Relaxed structures: Fm-3m Ag(110) on I-42d ZnGeAs2(110)

4 cells of Ag(110) on 1 of ZnGeAs2(110), with [1-11] along [1-11]; the film is strained by −2.1% and −3.3% in the plane and +3.0% along its normal. The learned potential PET-MAD placed the film on the substrate, for up to three pairs of terminations. DFT then relaxed up to 6 Å on each side of the interface, with the rest of the substrate held and the rest of the film rigid, and the same atoms of each slab alone.

The interface (Ag32As24Ge12Zn12), relaxed in r2SCAN+rVV10:
80
Lattice="6.8673 0 0 -2.2105 6.5018 0 0 0 48" pbc="T T F"
As 1.345 3.976 6.583
As 5.852 0.654 6.817
Zn -0.749 3.065 7.356
Ge 1.511 6.154 7.379
Zn 2.263 3.311 8.805
As 2.325 0.848 8.93
Ge -2.172 6.493 8.914
As 4.605 4.05 8.954
As 5.754 0.795 10.938
Ge 5.752 3.236 10.942
As 1.192 4.051 10.917
Zn 1.238 6.501 10.952
Zn 0 0 12.936
As 2.3 0.815 12.938
Ge 2.328 3.251 12.936
As 4.626 4.062 12.933
Ge 3.434 0 14.935
As 5.731 0.811 14.938
Zn -1.105 3.251 14.935
As 1.195 4.066 14.933
Ge 0 0 16.934
As 2.297 0.811 16.932
Zn 2.328 3.251 16.934
As 4.629 4.066 16.937
Zn 3.434 0 18.934
As 5.734 0.815 18.931
Ge -1.105 3.251 18.934
As 1.192 4.062 18.936
Zn 0 0 20.933
As 2.3 0.815 20.936
Ge 2.328 3.251 20.933
As 4.626 4.062 20.931
Ge 3.434 0 22.933
As 5.731 0.811 22.935
Zn -1.105 3.251 22.933
As 1.195 4.066 22.93
As 2.282 0.822 24.922
Zn 2.353 3.258 24.929
As 4.656 4.049 24.932
Ge 4.649 6.481 24.926
As 5.702 0.786 26.929
Ge -1.02 3.224 26.897
As 1.256 4.052 26.948
Zn 1.153 6.468 26.919
Zn -1.877 6.423 28.62
As 4.728 4.008 28.905
As 2.503 0.908 29.039
Ge 2.302 3.366 29.074
Ag 0.858 1.083 31.122
Ag 5.51 2.768 31.056
Ag 1.001 6.007 31.087
Ag 3.202 4.428 31.272
Ag 5.492 0.363 32.59
Ag 3.207 1.924 32.593
Ag 0.919 3.552 32.558
Ag -1.329 5.19 32.607
Ag 5.51 2.759 34.037
Ag 0.98 5.986 34.031
Ag 0.922 1.131 34.057
Ag 3.24 4.376 34.086
Ag 5.485 0.311 35.548
Ag 3.221 1.926 35.525
Ag 0.943 3.556 35.536
Ag -1.316 5.191 35.542
Ag 0.918 1.12 37.008
Ag 5.516 2.745 37.008
Ag 3.247 4.371 37.008
Ag 0.977 5.996 37.008
Ag 5.487 0.305 38.482
Ag 3.218 1.93 38.482
Ag 0.948 3.556 38.482
Ag -1.321 5.181 38.482
Ag 0.918 1.117 40.004
Ag 5.516 2.743 40.004
Ag 3.246 4.368 40.004
Ag 0.977 5.993 40.004
Ag 5.484 0.303 41.403
Ag 3.214 1.929 41.403
Ag 0.945 3.554 41.403
Ag -1.324 5.18 41.403

The strained slab of Fm-3m Ag(110) alone (Ag32), relaxed in r2SCAN+rVV10:
32
Lattice="6.8673 0 0 -2.2105 6.5018 0 0 0 24" pbc="T T F"
Ag 0.924 1.107 6.86
Ag 5.521 2.733 6.86
Ag 3.252 4.358 6.86
Ag 0.983 5.984 6.86
Ag 5.493 0.295 8.259
Ag 3.224 1.921 8.259
Ag 0.955 3.546 8.259
Ag -1.315 5.171 8.259
Ag 0.926 1.108 9.781
Ag 5.524 2.733 9.781
Ag 3.254 4.359 9.781
Ag 0.985 5.984 9.781
Ag 5.494 0.295 11.255
Ag 3.224 1.921 11.255
Ag 0.955 3.546 11.255
Ag -1.315 5.172 11.255
Ag 0.925 1.108 12.745
Ag 5.523 2.733 12.745
Ag 3.253 4.359 12.745
Ag 0.984 5.984 12.745
Ag 5.494 0.293 14.219
Ag 3.224 1.918 14.219
Ag 0.955 3.544 14.219
Ag -1.314 5.169 14.219
Ag 0.925 1.105 15.741
Ag 5.522 2.731 15.741
Ag 3.253 4.356 15.741
Ag 0.984 5.982 15.741
Ag 5.491 0.291 17.14
Ag 3.221 1.917 17.14
Ag 0.952 3.542 17.14
Ag -1.318 5.168 17.14
